Relaxed structures: FeCuO3

One point defect at a time was put into FeCuO3: O vacancy; Cu-on-Fe antisite; Fe interstitial. The perfect cell has 40 atoms. Its lattice was held, and the atoms relaxed.

FeCuO3 (R-3), spin-polarized, not the ground state, relaxed in r2SCAN:
{"group": "R-3", "cell": {"a": 4.845, "c": 13.705}, "sites": [["Cu", "6c", 0, 0, 0.14], ["Fe", "6c", 0, 0, 0.3421], ["O", "18f", 0.0126, 0.3703, 0.924]]}

FeCuO3 (R-3), spin-polarized, not the ground state, relaxed in r2SCAN+rVV10:
{"group": "R-3", "cell": {"a": 4.833, "c": 13.633}, "sites": [["Cu", "6c", 0, 0, 0.1405], ["Fe", "6c", 0, 0, 0.3424], ["O", "18f", 0.0128, 0.3699, 0.9236]]}

A neutral O vacancy in FeCuO3 (R-3), 40-atom cell, spin-polarized, not the ground state, relaxed in r2SCAN:
39
Lattice="4.8449 2.7972 -4.5683 4.8449 -2.7972 4.5683 0 -5.5944 -4.5683" pbc="T T T"
Cu 4.806 -2.767 -7.176
O 4.036 -4.057 -5.579
O 6.352 -2.876 -5.597
O 4.189 -1.463 -5.613
Fe 2.446 -4.178 -4.666
Fe 7.266 -4.197 -4.699
Fe 4.816 0.021 -4.678
Fe 4.855 -2.786 -4.428
O 3.12 -5.545 -3.549
O 7.908 -5.547 -3.545
O 0.936 -4.131 -3.526
O 5.785 -4.086 -3.52
O 8.103 -2.968 -3.539
O 3.279 -2.933 -3.467
O 5.49 -1.311 -3.483
O 3.317 0.072 -3.527
O 5.53 1.293 -3.517
Cu 7.29 -1.38 -2.689
Cu 4.868 -5.594 -2.623
Cu 2.446 -1.376 -2.599
Cu 4.811 0.02 -1.969
Cu 2.434 -4.191 -1.9
Cu 7.274 -4.195 -1.939
O 4.022 -6.872 -1.06
O 4.219 -4.276 -1.063
O 1.606 -2.606 -1.051
O 6.421 -2.645 -1.075
O 8.729 -1.499 -1.074
O 6.557 -0.053 -1.059
O 1.843 -0.044 -1.1
O 6.372 -5.695 -1.013
Fe 4.915 -2.869 -0.086
Fe 4.859 -5.63 0.135
Fe 2.351 -1.357 0.14
Fe 7.264 -1.387 0.087
O 3.359 -2.659 0.912
O 5.667 -1.534 1.005
O 5.488 -4.264 1.162
Cu 4.846 -2.826 2.65

A neutral O vacancy in FeCuO3 (R-3), 40-atom cell, spin-polarized, not the ground state, relaxed in PBEsol:
39
Lattice="4.8373 2.7928 -4.5411 4.8373 -2.7928 4.5411 0 -5.5856 -4.5411" pbc="T T T"
Cu 4.81 -2.786 -7.149
O 4.022 -4.048 -5.565
O 6.336 -2.881 -5.567
O 4.18 -1.447 -5.577
Fe 2.432 -4.174 -4.66
Fe 7.243 -4.197 -4.667
Fe 4.838 0.01 -4.679
Fe 4.845 -2.783 -4.401
O 3.124 -5.561 -3.554
O 7.901 -5.544 -3.51
O 0.942 -4.116 -3.503
O 5.765 -4.083 -3.497
O 8.088 -2.956 -3.507
O 3.261 -2.919 -3.471
O 5.479 -1.314 -3.461
O 3.352 0.099 -3.496
O 5.633 1.291 -3.524
Cu 4.847 -5.583 -2.611
Cu 2.445 -1.363 -2.585
Cu 7.27 -1.38 -2.638
Cu 4.807 0.012 -1.952
Cu 2.428 -4.198 -1.916
Cu 7.253 -4.185 -1.911
O 1.613 -2.614 -1.066
O 8.734 -1.497 -1.055
O 1.831 -0.066 -1.081
O 6.545 -0.063 -1.052
O 4.003 -6.851 -1.033
O 6.336 -5.683 -1.029
O 4.186 -4.247 -1.049
O 6.399 -2.64 -1.044
Fe 4.887 -2.866 -0.059
Fe 4.837 -5.608 0.131
Fe 2.371 -1.382 0.141
Fe 7.243 -1.389 0.113
O 3.329 -2.677 0.942
O 5.635 -1.544 1.005
O 5.492 -4.186 1.094
Cu 4.84 -2.799 2.659

A neutral O vacancy in FeCuO3 (R-3), 40-atom cell, spin-polarized, not the ground state, relaxed in r2SCAN+rVV10:
39
Lattice="4.8326 2.7901 -4.5444 4.8326 -2.7901 4.5444 0 -5.5802 -4.5444" pbc="T T T"
Cu 4.797 -2.763 -7.132
O 4.028 -4.053 -5.554
O 6.337 -2.867 -5.573
O 4.175 -1.461 -5.588
Fe 7.248 -4.189 -4.678
Fe 4.805 0.021 -4.654
Fe 2.439 -4.166 -4.644
Fe 4.844 -2.781 -4.404
O 3.113 -5.529 -3.525
O 7.894 -5.534 -3.522
O 0.933 -4.119 -3.503
O 5.772 -4.081 -3.497
O 8.081 -2.957 -3.515
O 5.478 -1.309 -3.46
O 3.308 0.067 -3.504
O 5.516 1.289 -3.496
O 3.27 -2.925 -3.445
Cu 7.272 -1.375 -2.67
Cu 4.855 -5.579 -2.604
Cu 2.441 -1.374 -2.58
Cu 4.794 0.004 -1.953
Cu 2.428 -4.181 -1.896
Cu 7.256 -4.183 -1.935
O 4.014 -6.854 -1.058
O 4.205 -4.263 -1.062
O 1.603 -2.602 -1.05
O 6.406 -2.638 -1.074
O 8.708 -1.493 -1.074
O 6.539 -0.056 -1.059
O 1.834 -0.042 -1.098
O 6.358 -5.676 -1.011
Fe 4.897 -2.851 -0.095
Fe 4.846 -5.612 0.138
Fe 2.347 -1.353 0.138
Fe 7.248 -1.384 0.089
O 3.348 -2.652 0.913
O 5.649 -1.527 1.003
O 5.473 -4.245 1.159
Cu 4.834 -2.817 2.626

A neutral Cu-on-Fe antisite in FeCuO3 (R-3), 40-atom cell, spin-polarized, not the ground state, relaxed in r2SCAN:
{"group": "R3", "cell": {"a": 9.69, "c": 13.705}, "sites": [["Cu", "3a", 0, 0, 0.1472], ["Cu", "3a", 0, 0, 0.3494], ["Cu", "3a", 0, 0, 0.8592], ["Cu", "9b", 0.1617, 0.3335, 0.1905], ["Cu", "9b", 0.1654, 0.8314, 0.4722], ["Fe", "3a", 0, 0, 0.6561], ["Fe", "9b", 0.0023, 0.4975, 0.658], ["Fe", "9b", 0.1639, 0.8289, 0.6737], ["O", "9b", 0.0007, 0.6822, 0.9251], ["O", "9b", 0.0068, 0.8273, 0.0746], ["O", "9b", 0.0098, 0.8504, 0.7407], ["O", "9b", 0.0162, 0.3484, 0.7408], ["O", "9b", 0.0253, 0.1752, 0.5883], ["O", "9b", 0.1562, 0.4799, 0.5877], ["O", "9b", 0.1653, 0.0063, 0.2583], ["O", "9b", 0.1748, 0.6991, 0.0861]]}

A neutral Cu-on-Fe antisite in FeCuO3 (R-3), 40-atom cell, spin-polarized, not the ground state, relaxed in PBEsol:
{"group": "R3", "cell": {"a": 9.675, "c": 13.623}, "sites": [["Cu", "3a", 0, 0, 0.1464], ["Cu", "3a", 0, 0, 0.348], ["Cu", "3a", 0, 0, 0.8587], ["Cu", "9b", 0.0001, 0.4969, 0.857], ["Cu", "9b", 0.1659, 0.832, 0.4734], ["Fe", "3a", 0, 0, 0.6554], ["Fe", "9b", 0.1645, 0.3336, 0.9898], ["Fe", "9b", 0.1647, 0.8301, 0.6756], ["O", "9b", 0.0019, 0.3194, 0.0748], ["O", "9b", 0.0062, 0.8252, 0.0753], ["O", "9b", 0.0114, 0.8513, 0.7423], ["O", "9b", 0.0161, 0.6694, 0.5913], ["O", "9b", 0.0221, 0.1744, 0.5892], ["O", "9b", 0.1559, 0.4801, 0.5885], ["O", "9b", 0.1656, 0.009, 0.2564], ["O", "9b", 0.1732, 0.6954, 0.0838]]}

A neutral Cu-on-Fe antisite in FeCuO3 (R-3), 40-atom cell, spin-polarized, not the ground state, relaxed in r2SCAN+rVV10:
{"group": "R3", "cell": {"a": 9.665, "c": 13.633}, "sites": [["Cu", "3a", 0, 0, 0.1473], ["Cu", "3a", 0, 0, 0.3495], ["Cu", "3a", 0, 0, 0.8589], ["Cu", "9b", 0.1617, 0.3335, 0.1903], ["Cu", "9b", 0.1654, 0.8316, 0.4727], ["Fe", "3a", 0, 0, 0.6561], ["Fe", "9b", 0.0022, 0.4973, 0.6577], ["Fe", "9b", 0.1637, 0.8287, 0.6739], ["O", "9b", 0.0008, 0.6821, 0.9247], ["O", "9b", 0.0069, 0.8275, 0.0749], ["O", "9b", 0.0097, 0.8501, 0.7411], ["O", "9b", 0.0159, 0.3483, 0.7412], ["O", "9b", 0.0251, 0.1753, 0.588], ["O", "9b", 0.1564, 0.48, 0.5873], ["O", "9b", 0.165, 0.006, 0.2579], ["O", "9b", 0.1748, 0.6987, 0.0863]]}

A neutral Fe interstitial in FeCuO3 (R-3), 40-atom cell, spin-polarized, not the ground state, relaxed in r2SCAN:
{"group": "R-3", "cell": {"a": 9.69, "c": 13.705}, "sites": [["Cu", "6c", 0, 0, 0.3299], ["Cu", "18f", 0.0002, 0.502, 0.6372], ["Fe", "3b", 0, 0, 0.5], ["Fe", "6c", 0, 0, 0.1476], ["Fe", "18f", 0.0038, 0.5039, 0.8384], ["O", "18f", 0.0009, 0.6822, 0.4245], ["O", "18f", 0.0028, 0.8445, 0.2336], ["O", "18f", 0.0053, 0.8253, 0.5773], ["O", "18f", 0.0267, 0.1784, 0.0832]]}

A neutral Fe interstitial in FeCuO3 (R-3), 40-atom cell, spin-polarized, not the ground state, relaxed in PBEsol:
{"group": "R-3", "cell": {"a": 9.675, "c": 13.623}, "sites": [["Cu", "6c", 0, 0, 0.3275], ["Cu", "18f", 0.0002, 0.4987, 0.3638], ["Fe", "3b", 0, 0, 0.5], ["Fe", "6c", 0, 0, 0.1459], ["Fe", "18f", 0.0014, 0.503, 0.838], ["O", "18f", 0.0016, 0.6836, 0.4236], ["O", "18f", 0.0039, 0.8442, 0.232], ["O", "18f", 0.0044, 0.8339, 0.5746], ["O", "18f", 0.0274, 0.1799, 0.0831]]}

A neutral Fe interstitial in FeCuO3 (R-3), 40-atom cell, spin-polarized, not the ground state, relaxed in r2SCAN+rVV10:
{"group": "R-3", "cell": {"a": 9.665, "c": 13.633}, "sites": [["Cu", "6c", 0, 0, 0.3298], ["Cu", "18f", 0.0001, 0.4981, 0.3623], ["Fe", "3b", 0, 0, 0.5], ["Fe", "6c", 0, 0, 0.1473], ["Fe", "18f", 0.0035, 0.5036, 0.8385], ["O", "18f", 0.0008, 0.6822, 0.4239], ["O", "18f", 0.0025, 0.8443, 0.2336], ["O", "18f", 0.0052, 0.8254, 0.5779], ["O", "18f", 0.0264, 0.1784, 0.0829]]}
